Relaxed structures: Pnma Sb2S3(100) on P42/mnm ZnF2(100)

2 cells of Sb2S3(100) on 6 of ZnF2(100), with [010] along [01-2]; the film is strained by +3.9% and −1.6% in the plane and −0.3% along its normal. The learned potential PET-MAD placed the film on the substrate, for up to three pairs of terminations. DFT then relaxed up to 6 Å on each side of the interface, with the rest of the substrate held and the rest of the film rigid, and the same atoms of each slab alone.

The interface (96 F, 48 S, 32 Sb and 48 Zn atoms), relaxed in r2SCAN+rVV10:
224
Lattice="6.264 4.683 0 -6.264 9.3659 0 0 0 56" pbc="T T F"
F -0.003 1.724 7.179
F -3.135 6.407 7.179
F -0.003 6.407 7.179
F 3.129 6.407 7.179
F -3.135 11.09 7.179
F -0.003 11.09 7.179
Zn 1.564 2.306 8.153
Zn -1.568 6.989 8.153
Zn 1.564 6.989 8.153
Zn 4.696 6.989 8.153
Zn -1.568 11.672 8.153
Zn 1.564 11.672 8.153
F -0.001 3.37 9.029
F 3.131 3.37 9.029
F -3.133 8.053 9.029
F -0.001 8.053 9.029
F 3.131 8.053 9.029
F -0.001 12.736 9.029
F -1.565 5.656 9.643
F 1.567 5.656 9.643
F 4.699 5.656 9.643
F -4.697 10.339 9.643
F -1.564 10.339 9.643
F 1.567 10.339 9.643
Zn 0.001 0.006 10.528
Zn -3.131 4.689 10.528
Zn 0.001 4.689 10.528
Zn 3.133 4.689 10.528
Zn -3.131 9.372 10.528
Zn 0.001 9.372 10.528
F -1.564 3.747 11.431
F 1.568 3.748 11.431
F 4.7 3.747 11.431
F -4.696 8.43 11.431
F -1.564 8.43 11.431
F 1.568 8.43 11.431
F 0 1.41 11.966
F -3.132 6.093 11.966
F 0 6.093 11.966
F 3.132 6.093 11.966
F -3.132 10.775 11.966
F 0 10.775 11.966
Zn -1.566 2.341 12.872
Zn 1.566 2.341 12.872
Zn -4.698 7.024 12.872
Zn -1.566 7.024 12.872
Zn 1.566 7.024 12.872
Zn -1.566 11.707 12.872
F 0 3.265 13.796
F 3.132 3.265 13.796
F -3.132 7.948 13.796
F 0 7.948 13.796
F 3.132 7.948 13.796
F 0 12.631 13.796
F -1.566 5.606 14.29
F 1.566 5.606 14.29
F 4.698 5.606 14.29
F -4.698 10.289 14.29
F -1.566 10.289 14.29
F 1.566 10.289 14.29
Zn 0 0 15.214
Zn -3.132 4.683 15.214
Zn 0 4.683 15.214
Zn 3.132 4.683 15.214
Zn -3.132 9.366 15.214
Zn 0 9.366 15.214
F -1.566 3.759 16.137
F 1.566 3.759 16.137
F 4.698 3.76 16.137
F -4.698 8.443 16.137
F -1.566 8.443 16.137
F 1.566 8.443 16.137
F 0 1.418 16.632
F -3.132 6.101 16.632
F 0 6.101 16.632
F 3.132 6.101 16.632
F -3.132 10.784 16.632
F 0 10.784 16.632
Zn -1.566 2.341 17.555
Zn 1.566 2.341 17.555
Zn -4.698 7.024 17.555
Zn -1.566 7.024 17.555
Zn 1.566 7.024 17.555
Zn -1.566 11.707 17.555
F 0 3.265 18.479
F 3.132 3.265 18.479
F -3.132 7.948 18.479
F 0 7.948 18.479
F 3.132 7.948 18.479
F 0 12.631 18.479
F -1.566 5.606 18.973
F 1.566 5.606 18.973
F 4.698 5.606 18.973
F -4.698 10.289 18.973
F -1.566 10.289 18.973
F 1.566 10.289 18.973
Zn 0 0 19.897
Zn -3.132 4.683 19.897
Zn 0 4.683 19.897
Zn 3.132 4.683 19.897
Zn -3.132 9.366 19.897
Zn 0 9.366 19.897
F -1.588 3.709 20.772
F 1.56 3.718 20.765
F 4.699 3.74 20.776
F -4.681 8.414 20.751
F -1.558 8.413 20.763
F 1.561 8.411 20.8
F -3.146 6.079 21.35
F 0.005 1.346 21.369
F 3.103 6.049 21.374
F 0.002 6.056 21.377
F -3.098 10.746 21.366
F -0.006 10.758 21.362
Zn 1.584 2.328 22.234
Zn 4.674 6.95 22.231
Zn -4.702 7.079 22.223
Zn -1.574 7.071 22.198
Zn 1.56 7.027 22.26
Zn -1.535 11.778 22.289
F -0.064 3.343 22.945
F 3.123 3.409 23.004
F 0.065 12.804 23.035
F -3.111 8.037 23.102
F 0.004 8.038 23.104
F 3.13 8.026 23.101
F -1.596 5.781 23.704
F -4.656 10.428 23.778
F -1.547 10.417 23.767
F 1.541 10.458 23.753
F 1.534 5.828 23.866
F 4.651 5.769 23.872
Zn -0.032 4.667 24.377
Zn 3.092 9.404 24.502
Zn -3.08 9.354 24.619
Zn 0.013 9.353 24.59
Zn 3.164 4.501 24.689
Zn -6.221 9.386 24.698
F 1.422 3.653 25.127
F -1.439 12.922 25.175
F -1.593 4.15 25.506
F -4.604 8.622 25.54
F -1.496 8.658 25.568
F 1.598 8.807 25.618
S -0.076 1.823 26.79
S 3.091 4.822 27.124
Sb 3.88 7.126 27.566
Sb 0.644 5.057 27.736
S -3.13 10.372 27.721
S -0.017 12.477 27.887
Sb 0.831 0.701 28.792
S 1.031 7.362 28.754
S -2.102 5.306 28.878
Sb -2.115 12.128 29.175
Sb 1.34 10.488 29.648
Sb -1.785 7.885 29.663
S 1.018 3.965 29.869
S 4.296 6.523 29.935
S -0.986 10.405 30.741
S -4.091 7.875 30.762
Sb -1.416 4.173 30.977
Sb 1.622 6.697 31.103
S 2.106 9.136 31.67
S -0.88 6.967 31.758
S 0.623 1.023 32.724
S 3.755 3.365 32.724
Sb -3.064 10.165 33.374
Sb 0.068 12.506 33.374
S 0.615 4.492 33.636
S 3.747 6.834 33.636
S -3.618 7.558 34.481
S -0.486 9.899 34.481
Sb -0.204 2.329 34.718
Sb 2.928 4.67 34.718
Sb -0.799 6.802 35.391
Sb 2.334 9.143 35.391
S -3.658 10.946 35.628
S -0.526 13.287 35.628
S -1.621 4.655 36.479
S 1.511 6.996 36.479
Sb -4.212 8.328 36.742
Sb -1.08 10.669 36.742
S -1.635 8.106 37.386
S 1.497 10.448 37.386
S -0.068 2.256 38.421
S 3.064 4.597 38.421
Sb 0.481 4.808 39.075
Sb 3.613 7.15 39.075
S -3.196 10.489 39.335
S -0.064 12.83 39.335
S -2.092 5.086 40.175
S 1.04 7.428 40.175
Sb 0.754 0.945 40.412
Sb 3.886 3.286 40.412
Sb -1.77 8.182 41.087
Sb 1.361 10.524 41.087
S 1.082 4.032 41.328
S 4.214 6.373 41.328
S -4.078 7.994 42.174
S -0.946 10.335 42.174
Sb -1.506 4.302 42.428
Sb 1.626 6.643 42.428
S -0.941 6.876 43.083
S 2.191 9.218 43.083
S 0.575 1.052 44.09
S 3.707 3.394 44.09
Sb -3.112 10.151 44.756
Sb 0.02 12.493 44.756
S 0.563 4.519 45.09
S 3.695 6.861 45.09
S -3.647 7.612 45.831
S -0.515 9.953 45.831
Sb -0.21 2.291 46.11
Sb 2.922 4.632 46.11
Sb -0.701 6.681 46.872
Sb 2.431 9.023 46.872
S -3.704 10.988 46.987
S -0.572 13.33 46.987
S -1.606 4.629 48.039
S 1.526 6.97 48.039
Sb -4.187 8.317 48.096
Sb -1.055 10.659 48.096
S -1.657 8.154 48.769
S 1.475 10.495 48.769

The strained slab of Pnma Sb2S3(100) alone (48 S and 32 Sb atoms), relaxed in r2SCAN+rVV10:
80
Lattice="6.264 4.683 0 -6.264 9.3659 0 0 0 35.84" pbc="T T F"
S -0.042 2.264 7.047
S 3.09 4.606 7.047
Sb 0.556 4.78 7.728
Sb 3.688 7.121 7.729
S -3.116 10.451 7.801
S 0.016 12.792 7.801
S -2.094 5.086 8.832
S 1.038 7.428 8.832
Sb 0.899 0.822 8.951
Sb 4.031 3.163 8.951
Sb -1.757 8.144 9.71
Sb 1.375 10.486 9.71
S 1.094 4.069 9.991
S 4.226 6.41 9.991
S -4.111 8.009 10.743
S -0.978 10.35 10.743
Sb -1.508 4.276 11.075
Sb 1.625 6.618 11.075
S -0.964 6.892 11.723
S 2.168 9.234 11.723
S 0.657 1.007 12.741
S 3.789 3.349 12.741
Sb -3.03 10.149 13.392
Sb 0.102 12.49 13.392
S 0.649 4.476 13.653
S 3.781 6.817 13.653
S -3.584 7.541 14.498
S -0.452 9.883 14.498
Sb -0.17 2.313 14.736
Sb 2.962 4.654 14.736
Sb -0.764 6.786 15.408
Sb 2.368 9.127 15.408
S -3.624 10.93 15.645
S -0.492 13.271 15.645
S -1.587 4.638 16.497
S 1.545 6.98 16.497
Sb -4.178 8.312 16.759
Sb -1.046 10.653 16.759
S -1.6 8.09 17.404
S 1.532 10.431 17.404
S -0.034 2.239 18.438
S 3.098 4.581 18.438
Sb 0.515 4.792 19.092
Sb 3.647 7.134 19.092
S -3.161 10.472 19.352
S -0.029 12.814 19.352
S -2.058 5.07 20.192
S 1.074 7.412 20.192
Sb 0.789 0.928 20.43
Sb 3.921 3.27 20.43
Sb -1.736 8.166 21.105
Sb 1.396 10.507 21.105
S 1.116 4.015 21.346
S 4.248 6.357 21.346
S -4.044 7.978 22.191
S -0.912 10.319 22.191
Sb -1.472 4.286 22.445
Sb 1.66 6.627 22.445
S -0.907 6.86 23.101
S 2.225 9.201 23.101
S 0.609 1.036 24.107
S 3.741 3.378 24.107
Sb -3.077 10.135 24.774
Sb 0.055 12.476 24.774
S 0.597 4.503 25.107
S 3.729 6.844 25.107
S -3.613 7.596 25.849
S -0.481 9.937 25.849
Sb -0.176 2.274 26.127
Sb 2.956 4.616 26.127
Sb -0.666 6.665 26.89
Sb 2.466 9.006 26.89
S -3.67 10.972 27.004
S -0.538 13.314 27.004
S -1.571 4.612 28.056
S 1.561 6.954 28.056
Sb -4.153 8.301 28.114
Sb -1.021 10.642 28.114
S -1.622 8.137 28.786
S 1.51 10.479 28.786
